Relaxed structures from a DFT study of O on Si's site at the coherent twin boundary on (111) in SiC (F-43m)

They can include metastable forms and reference structures, such as a clean host or a free molecule. Learned potentials proposed many of the starting structures, and made any amorphous part.

A guest at one site (C168OSi167), relaxed in r2SCAN:
336
Lattice="9.2414 -5.3355 0 0 10.671 0 0 0 35.2273" pbc="T T T"
Si 2.982 -0.008 0.001
Si 7.688 2.649 0.005
Si 6.259 5.327 0.001
Si 1.553 7.984 0.005
C 4.623 -2.669 1.882
C 7.707 -2.661 1.879
C 3.061 -0.001 1.882
C 6.15 -0.001 1.882
C 1.534 2.675 1.879
C 4.618 2.666 1.882
C 7.695 2.662 1.89
C 0 5.342 1.882
C 3.091 5.334 1.882
C 6.18 5.335 1.882
C 1.545 7.997 1.89
C 0 10.664 2.147
Si 6.169 -3.555 2.509
Si 4.612 -0.89 2.508
Si 7.7 -0.883 2.51
Si 0 1.791 2.526
Si 3.072 1.78 2.509
Si 6.155 1.776 2.515
Si 4.629 4.445 2.508
Si 7.693 4.43 2.534
Si 1.541 4.453 2.51
Si 0 7.117 2.516
Si 3.086 7.111 2.515
Si 1.547 9.766 2.534
C 6.164 -3.557 4.397
C 4.618 -0.891 4.397
C 7.7 -0.886 4.399
C 0 1.793 4.42
C 3.077 1.778 4.397
C 6.156 1.776 4.402
C 1.541 4.45 4.399
C 4.623 4.445 4.397
C 7.691 4.437 4.427
C 0 7.115 4.403
C 3.085 7.112 4.402
C 1.55 9.772 4.427
Si 7.703 -4.447 5.033
Si 6.161 -1.778 5.025
Si 1.538 0.889 5.033
Si 4.617 0.887 5.027
Si 7.7 0.891 5.029
Si 0 3.565 5.036
Si 3.08 3.558 5.025
Si 6.155 3.551 5.04
Si 1.541 6.227 5.029
Si 4.624 6.223 5.027
Si 0 8.891 5.038
Si 3.086 8.887 5.04
C 7.7 -4.446 6.919
C 6.161 -1.779 6.913
C 1.541 0.889 6.919
C 4.618 0.888 6.915
C 7.7 0.89 6.916
C 0 3.562 6.921
C 3.08 3.557 6.913
C 6.156 3.553 6.923
C 1.541 6.225 6.916
C 4.623 6.223 6.915
C 0 8.89 6.923
C 3.085 8.889 6.923
Si 7.701 -2.667 7.548
Si 6.16 -0.001 7.547
Si 1.54 2.669 7.548
Si 3.081 5.335 7.547
Si 4.624 -2.67 7.55
Si 0 0 7.55
Si 3.08 -0.002 7.55
Si 4.617 2.665 7.55
Si 7.7 2.667 7.551
Si 0 5.338 7.551
Si 6.161 5.334 7.55
Si 1.541 8.002 7.551
C 4.622 -2.669 9.442
C 7.701 -2.668 9.441
C 0 0 9.442
C 3.08 -0.001 9.442
C 6.16 -0.001 9.44
C 1.54 2.668 9.441
C 4.619 2.666 9.442
C 7.7 2.667 9.443
C 0 5.337 9.442
C 3.081 5.335 9.44
C 6.161 5.334 9.442
C 1.541 8.002 9.443
Si 7.701 -4.447 10.066
Si 3.081 -1.78 10.067
Si 6.161 -1.779 10.066
Si 1.54 0.889 10.066
Si 4.62 0.888 10.067
Si 7.7 0.889 10.067
Si 0 3.557 10.066
Si 3.08 3.557 10.066
Si 6.16 3.556 10.067
Si 1.541 6.224 10.067
Si 4.621 6.224 10.067
Si 0 8.892 10.067
C 7.701 -4.447 11.952
C 3.081 -1.779 11.953
C 6.161 -1.779 11.953
C 1.54 0.889 11.952
C 4.621 0.888 11.953
C 7.701 0.888 11.953
C 0 3.557 11.952
C 3.08 3.557 11.953
C 6.16 3.556 11.953
C 1.54 6.224 11.953
C 4.62 6.224 11.953
C 0 8.892 11.953
Si 6.161 -3.558 12.58
Si 1.54 -0.89 12.58
Si 4.621 -0.89 12.58
Si 7.701 -0.89 12.58
Si 0 1.778 12.58
Si 3.08 1.778 12.58
Si 6.161 1.778 12.58
Si 1.54 4.446 12.58
Si 4.62 4.446 12.58
Si 7.701 4.446 12.58
Si 0 7.113 12.58
Si 3.08 7.113 12.58
C 6.161 -3.558 14.467
C 1.54 -0.89 14.466
C 4.621 -0.89 14.467
C 7.701 -0.89 14.467
C 0 1.778 14.466
C 3.08 1.778 14.467
C 6.161 1.778 14.467
C 1.54 4.446 14.467
C 4.62 4.446 14.467
C 7.701 4.446 14.466
C 0 7.113 14.467
C 3.08 7.113 14.467
Si 4.621 -2.668 15.094
Si 7.701 -2.668 15.093
Si 0 -0.001 15.093
Si 3.08 -0.001 15.093
Si 6.161 -0.001 15.094
Si 1.54 2.667 15.093
Si 4.62 2.667 15.094
Si 7.701 2.667 15.093
Si 0 5.335 15.094
Si 3.08 5.335 15.094
Si 6.161 5.335 15.093
Si 1.54 8.003 15.093
C 4.621 -2.668 16.98
C 7.701 -2.668 16.98
C 0 -0.001 16.98
C 3.08 -0.001 16.98
C 6.161 -0.001 16.98
C 1.54 2.667 16.98
C 4.621 2.667 16.98
C 7.701 2.667 16.98
C 0 5.335 16.98
C 3.08 5.335 16.98
C 6.161 5.335 16.98
C 1.54 8.003 16.98
Si 7.701 -4.447 17.607
Si 3.08 -1.779 17.607
Si 6.161 -1.779 17.607
Si 1.54 0.889 17.607
Si 4.621 0.889 17.607
Si 7.701 0.889 17.607
Si 0 3.556 17.607
Si 3.08 3.556 17.607
Si 6.161 3.556 17.607
Si 1.54 6.224 17.607
Si 4.62 6.224 17.607
Si 0 8.892 17.607
C 7.701 -4.447 19.494
C 3.08 -1.779 19.494
C 6.161 -1.779 19.494
C 1.54 0.889 19.494
C 4.621 0.889 19.494
C 7.701 0.889 19.494
C 0 3.556 19.494
C 3.08 3.556 19.494
C 6.161 3.556 19.494
C 1.54 6.224 19.494
C 4.62 6.224 19.494
C 0 8.892 19.494
Si 6.161 -3.558 20.121
Si 1.54 -0.89 20.121
Si 4.621 -0.89 20.121
Si 7.701 -0.89 20.121
Si 0 1.778 20.121
Si 3.08 1.778 20.121
Si 6.161 1.778 20.121
Si 1.54 4.446 20.121
Si 4.62 4.446 20.121
Si 7.701 4.446 20.121
Si 0 7.114 20.121
Si 3.08 7.113 20.121
C 6.161 -3.558 22.007
C 1.54 -0.89 22.008
C 4.621 -0.89 22.007
C 7.701 -0.89 22.007
C 0 1.778 22.008
C 3.081 1.778 22.007
C 6.161 1.778 22.007
C 1.54 4.446 22.007
C 4.62 4.446 22.007
C 7.701 4.446 22.008
C 0 7.114 22.008
C 3.08 7.113 22.007
Si 4.62 -2.668 22.634
Si 7.701 -2.668 22.633
Si 0 -0.001 22.634
Si 3.081 -0.001 22.634
Si 6.161 0 22.634
Si 1.54 2.667 22.633
Si 4.621 2.667 22.634
Si 7.701 2.667 22.634
Si 0 5.335 22.634
Si 3.08 5.335 22.634
Si 6.161 5.335 22.634
Si 1.54 8.003 22.634
C 4.62 -2.668 24.52
C 7.7 -2.668 24.519
C 3.081 -0.001 24.52
C 6.16 0 24.52
C 1.541 2.667 24.519
C 4.621 2.667 24.52
C 7.701 2.667 24.52
C 0 5.335 24.52
C 3.081 5.335 24.52
C 6.16 5.335 24.52
C 1.54 8.003 24.52
C 0 10.67 24.52
Si 0 3.556 25.149
Si 3.08 -1.779 25.152
Si 6.16 -1.778 25.151
Si 1.54 0.888 25.151
Si 4.62 0.889 25.152
Si 7.701 0.888 25.152
Si 3.081 3.557 25.151
Si 6.161 3.556 25.152
Si 1.54 6.224 25.152
Si 4.621 6.224 25.152
Si 7.701 6.224 25.151
Si 0 8.891 25.152
C 3.08 -1.779 27.045
C 6.159 -1.778 27.042
C 1.541 0.888 27.042
C 4.62 0.889 27.045
C 7.7 0.888 27.044
C 0 3.555 27.039
C 3.082 3.558 27.042
C 6.161 3.556 27.045
C 1.541 6.223 27.044
C 4.621 6.225 27.045
C 7.7 6.224 27.042
C 0 8.89 27.044
Si 4.62 -2.668 27.671
Si 7.699 -2.667 27.663
Si 3.08 -0.001 27.67
Si 6.16 0 27.671
Si 1.542 2.669 27.663
Si 4.621 2.668 27.671
Si 7.7 2.666 27.671
Si 0 5.332 27.666
Si 3.081 5.335 27.671
Si 6.161 5.335 27.67
Si 1.541 8.001 27.671
Si 0 10.67 27.666
C 7.698 -2.666 29.546
C 1.543 2.67 29.546
C 4.621 -2.668 29.558
C 0 0 29.551
C 3.079 -0.001 29.557
C 6.159 0 29.558
C 4.62 2.668 29.558
C 7.7 2.665 29.558
C 0 5.329 29.55
C 3.082 5.336 29.558
C 6.162 5.334 29.557
C 1.541 8 29.558
Si 6.162 -3.557 30.181
Si 4.619 -0.89 30.188
Si 7.699 -0.89 30.181
Si 0 1.785 30.16
Si 3.079 1.779 30.181
Si 6.159 1.778 30.19
Si 1.542 4.446 30.181
Si 4.622 4.446 30.188
Si 7.703 4.444 30.182
Si 0 7.105 30.179
Si 3.082 7.113 30.189
Si 1.538 9.78 30.182
C 0 1.796 32.034
C 6.167 -3.556 32.071
C 4.617 -0.89 32.077
C 7.697 -0.889 32.069
C 3.074 1.78 32.071
C 6.155 1.778 32.08
C 1.544 4.447 32.069
C 4.624 4.446 32.077
C 7.707 4.447 32.071
C 0 7.097 32.058
C 3.086 7.114 32.08
C 1.534 9.782 32.071
Si 7.725 -4.437 32.662
Si 6.16 -1.778 32.701
Si 1.516 0.898 32.662
Si 4.607 0.889 32.705
Si 7.696 0.887 32.704
Si 0 3.568 32.693
Si 3.081 3.558 32.701
Si 6.166 3.558 32.706
Si 1.545 6.223 32.704
Si 4.634 6.224 32.705
Si 0 8.881 32.691
Si 3.075 8.894 32.706
C 7.85 -4.383 34.545
C 1.391 0.953 34.545
C 0 8.643 34.515
C 6.156 -1.782 34.589
C 4.558 0.889 34.593
C 7.672 0.872 34.594
C 0 3.595 34.584
C 3.085 3.554 34.589
C 6.172 3.556 34.595
C 1.569 6.207 34.594
C 4.683 6.224 34.593
C 3.069 8.891 34.595
O 0 0.382 34.954
Si 4.626 -2.667 35.224
Si 7.722 -2.626 35.224
Si 6.126 -0.007 35.223
Si 1.519 2.71 35.224
Si 4.615 2.669 35.224
Si 3.115 5.329 35.223
Si 0 5.354 35.221

A guest at one site (C168OSi167), relaxed in r2SCAN:
336
Lattice="9.2414 -5.3355 0 0 10.671 0 0 0 35.2273" pbc="T T T"
Si 7.711 -2.641 0.029
Si 6.144 5.316 0.029
O 8.917 -5.146 0.267
C 9.101 -5.252 1.802
C 4.604 -2.656 1.879
C 7.674 -2.626 1.901
C 3.058 0.013 1.86
C 6.141 0.016 1.88
C 9.226 0.016 1.879
C 1.522 2.682 1.875
C 4.601 2.677 1.879
C 7.681 2.679 1.875
C 3.059 5.349 1.88
C 6.113 5.342 1.901
C 1.519 8.02 1.86
Si 1.484 -0.854 2.413
Si 6.137 -3.541 2.514
Si 9.208 -3.504 2.505
Si 4.597 -0.876 2.501
Si 7.679 -0.858 2.517
Si 3.058 1.788 2.499
Si 6.139 1.791 2.505
Si 9.224 1.796 2.498
Si 1.52 4.462 2.505
Si 4.584 4.453 2.517
Si 7.64 4.452 2.505
Si 3.059 7.132 2.501
C 1.488 -0.857 4.334
C 6.137 -3.541 4.397
C 9.216 -3.539 4.389
C 4.595 -0.872 4.386
C 7.678 -0.868 4.4
C 3.058 1.791 4.387
C 6.139 1.794 4.392
C 9.221 1.795 4.387
C 1.518 4.46 4.392
C 4.592 4.459 4.4
C 7.675 4.463 4.389
C 3.055 7.131 4.386
Si 7.677 -4.43 5.018
Si 3.043 -1.755 4.991
Si 6.136 -1.761 5.019
Si 9.218 -1.76 5.021
Si 1.513 0.906 5.005
Si 4.598 0.905 5.016
Si 7.68 0.909 5.022
Si 3.055 3.569 5.022
Si 6.135 3.571 5.021
Si 9.215 3.575 5.005
Si 1.517 6.24 5.016
Si 4.595 6.241 5.019
C 7.681 -4.432 6.904
C 3.051 -1.76 6.886
C 6.139 -1.763 6.904
C 9.221 -1.765 6.906
C 1.519 0.901 6.895
C 4.601 0.903 6.903
C 7.683 0.905 6.907
C 3.059 3.569 6.907
C 6.141 3.571 6.906
C 9.222 3.573 6.895
C 1.52 6.238 6.903
C 4.598 6.239 6.904
Si 9.223 -5.322 7.533
Si 4.596 -2.651 7.529
Si 7.68 -2.654 7.537
Si 3.059 0.014 7.531
Si 6.142 0.015 7.537
Si 9.223 0.014 7.538
Si 1.52 2.679 7.536
Si 4.601 2.68 7.538
Si 7.684 2.683 7.536
Si 3.06 5.348 7.537
Si 6.141 5.35 7.537
Si 1.519 8.018 7.531
C 9.226 -5.325 9.427
C 4.603 -2.655 9.424
C 7.685 -2.657 9.429
C 3.065 0.011 9.425
C 6.146 0.012 9.429
C 9.227 0.011 9.43
C 1.525 2.677 9.428
C 4.606 2.678 9.43
C 7.687 2.68 9.428
C 3.065 5.346 9.429
C 6.145 5.347 9.429
C 1.525 8.015 9.425
Si 7.687 -4.436 10.055
Si 3.065 -1.767 10.054
Si 6.145 -1.768 10.054
Si 9.227 -1.768 10.055
Si 1.526 0.899 10.055
Si 4.606 0.899 10.055
Si 7.687 0.9 10.055
Si 3.066 3.567 10.055
Si 6.147 3.568 10.055
Si 9.228 3.568 10.055
Si 1.526 6.236 10.055
Si 4.605 6.236 10.054
C 7.691 -4.438 11.942
C 3.07 -1.77 11.941
C 6.15 -1.771 11.941
C 9.231 -1.771 11.942
C 1.53 0.897 11.942
C 4.61 0.897 11.942
C 7.691 0.898 11.942
C 3.07 3.565 11.942
C 6.151 3.565 11.942
C 9.232 3.565 11.942
C 1.53 6.233 11.942
C 4.611 6.233 11.941
Si 6.152 -3.549 12.571
Si 9.232 -3.55 12.571
Si 1.531 -0.882 12.571
Si 4.611 -0.882 12.571
Si 7.692 -0.882 12.57
Si 3.071 1.786 12.571
Si 6.152 1.786 12.571
Si 9.232 1.786 12.571
Si 1.531 4.454 12.571
Si 4.612 4.454 12.57
Si 7.692 4.454 12.571
Si 3.071 7.122 12.571
C 6.156 -3.552 14.458
C 9.237 -3.552 14.458
C 1.536 -0.884 14.459
C 4.616 -0.884 14.458
C 7.696 -0.884 14.458
C 3.076 1.783 14.459
C 6.156 1.783 14.458
C 9.237 1.784 14.459
C 1.535 4.451 14.458
C 4.616 4.451 14.458
C 7.697 4.451 14.458
C 3.076 7.119 14.458
Si 9.238 -5.331 15.087
Si 4.617 -2.663 15.087
Si 7.697 -2.663 15.087
Si 3.077 0.004 15.087
Si 6.157 0.004 15.087
Si 9.237 0.004 15.087
Si 1.536 2.672 15.087
Si 4.617 2.672 15.087
Si 7.697 2.672 15.087
Si 3.077 5.34 15.087
Si 6.157 5.34 15.087
Si 1.536 8.008 15.087
C 4.621 -2.666 16.975
C 7.702 -2.666 16.975
C 0.001 0.002 16.975
C 3.081 0.002 16.975
C 6.161 0.002 16.975
C 1.541 2.67 16.975
C 4.621 2.67 16.975
C 7.702 2.67 16.975
C 0 5.337 16.975
C 3.081 5.337 16.975
C 6.161 5.337 16.975
C 1.541 8.005 16.975
Si 7.703 -4.445 17.603
Si 3.082 -1.777 17.603
Si 6.162 -1.777 17.603
Si 1.542 0.891 17.603
Si 4.622 0.891 17.603
Si 7.703 0.891 17.603
Si 0.001 3.558 17.603
Si 3.082 3.558 17.603
Si 6.162 3.558 17.603
Si 1.542 6.226 17.603
Si 4.622 6.226 17.603
Si 0.001 8.894 17.603
C 7.707 -4.447 19.491
C 3.086 -1.78 19.491
C 6.167 -1.78 19.491
C 1.546 0.888 19.491
C 4.627 0.888 19.491
C 7.707 0.888 19.491
C 0.006 3.556 19.491
C 3.086 3.556 19.491
C 6.167 3.556 19.491
C 1.546 6.224 19.491
C 4.626 6.224 19.491
C 0.006 8.891 19.491
Si 6.168 -3.559 20.119
Si 1.547 -0.891 20.119
Si 4.627 -0.891 20.119
Si 7.708 -0.891 20.119
Si 0.007 1.777 20.119
Si 3.087 1.777 20.119
Si 6.168 1.777 20.119
Si 1.547 4.445 20.119
Si 4.627 4.445 20.119
Si 7.708 4.445 20.119
Si 0.007 7.112 20.12
Si 3.087 7.112 20.119
C 6.172 -3.561 22.007
C 1.551 -0.893 22.007
C 4.632 -0.894 22.007
C 7.712 -0.894 22.007
C 0.011 1.774 22.007
C 3.092 1.774 22.007
C 6.172 1.774 22.007
C 1.551 4.442 22.007
C 4.632 4.442 22.007
C 7.712 4.442 22.007
C 0.011 7.11 22.007
C 3.092 7.11 22.007
Si 4.633 -2.673 22.636
Si 7.713 -2.673 22.635
Si 0.012 -0.005 22.635
Si 3.092 -0.005 22.636
Si 6.173 -0.005 22.635
Si 1.552 2.663 22.635
Si 4.633 2.663 22.635
Si 7.713 2.663 22.635
Si 0.012 5.331 22.635
Si 3.093 5.331 22.635
Si 6.173 5.331 22.635
Si 1.552 7.999 22.636
C 4.638 -2.676 24.523
C 7.717 -2.675 24.522
C 0.016 -0.007 24.522
C 3.097 -0.008 24.523
C 6.177 -0.008 24.522
C 1.556 2.66 24.522
C 4.637 2.661 24.522
C 7.718 2.661 24.522
C 0.016 5.328 24.522
C 3.097 5.328 24.522
C 6.177 5.329 24.522
C 1.557 7.996 24.523
Si 7.718 -4.454 25.156
Si 3.1 -1.787 25.157
Si 6.178 -1.787 25.157
Si 1.557 0.881 25.155
Si 4.638 0.882 25.155
Si 7.718 0.882 25.155
Si 0.016 3.548 25.155
Si 3.097 3.549 25.155
Si 6.179 3.551 25.155
Si 1.557 6.217 25.155
Si 4.638 6.217 25.157
Si 0.017 8.885 25.155
C 7.722 -4.456 27.05
C 1.562 0.878 27.048
C 4.643 0.88 27.046
C 7.722 0.88 27.048
C 0.02 3.544 27.047
C 3.101 3.546 27.048
C 6.184 3.55 27.047
C 1.561 6.213 27.046
C 0.023 8.883 27.048
C 3.106 -1.791 27.051
C 6.183 -1.789 27.052
C 4.643 6.214 27.052
Si 4.648 -2.681 27.684
Si 7.723 -2.68 27.679
Si 0.022 -0.011 27.675
Si 3.105 -0.012 27.673
Si 6.183 -0.009 27.675
Si 1.56 2.655 27.674
Si 4.645 2.659 27.67
Si 7.724 2.66 27.674
Si 0.021 5.322 27.671
Si 3.102 5.324 27.675
Si 6.184 5.326 27.679
Si 1.564 7.991 27.673
C 4.657 -2.686 29.578
C 7.727 -2.683 29.569
C 0.026 -0.013 29.563
C 3.109 -0.014 29.557
C 6.187 -0.011 29.562
C 1.563 2.652 29.562
C 4.651 2.659 29.554
C 7.728 2.659 29.562
C 0.024 5.317 29.554
C 3.105 5.321 29.562
C 6.189 5.323 29.569
C 1.569 7.988 29.557
Si 6.201 -3.578 30.218
Si 1.569 -0.904 30.183
Si 4.649 -0.903 30.193
Si 7.726 -0.903 30.191
Si 0.024 1.762 30.198
Si 3.113 1.768 30.177
Si 6.188 1.769 30.188
Si 1.564 4.43 30.188
Si 4.647 4.434 30.191
Si 7.729 4.437 30.198
Si 0.027 7.094 30.177
Si 3.108 7.099 30.193
C 6.218 -3.588 32.133
C 1.569 -0.904 32.066
C 4.651 -0.905 32.079
C 7.725 -0.905 32.078
C 0.031 1.761 32.092
C 3.123 1.772 32.053
C 6.191 1.771 32.075
C 1.564 4.427 32.075
C 4.648 4.436 32.078
C 7.734 4.432 32.092
C 0.029 7.084 32.053
C 3.111 7.099 32.079
Si 3.105 -1.791 32.702
Si 6.191 -1.794 32.716
Si 1.579 0.877 32.68
Si 4.651 0.88 32.7
Si 7.727 0.876 32.702
Si 0.023 3.543 32.711
Si 3.107 3.544 32.702
Si 6.186 3.547 32.711
Si 1.566 6.206 32.7
Si 4.65 6.21 32.716
Si 0.032 8.868 32.68
Si 7.78 -4.49 32.783
C 1.764 1.002 34.497
C 0.015 8.645 34.497
C 3.098 -1.787 34.587
C 6.173 -1.788 34.6
C 4.657 0.884 34.586
C 7.708 0.867 34.59
C 0.01 3.553 34.599
C 3.105 3.565 34.59
C 6.171 3.554 34.599
C 1.565 6.199 34.586
C 4.636 6.223 34.6
C 7.731 -4.462 34.763
Si 4.631 -2.671 35.221
Si 3.11 -0.009 35.207
Si 6.175 -0.007 35.22
Si 1.554 2.679 35.217
Si 4.628 2.661 35.218
Si 7.7 2.654 35.217
Si 0.011 5.335 35.218
Si 3.095 5.33 35.22
Si 1.565 7.985 35.207
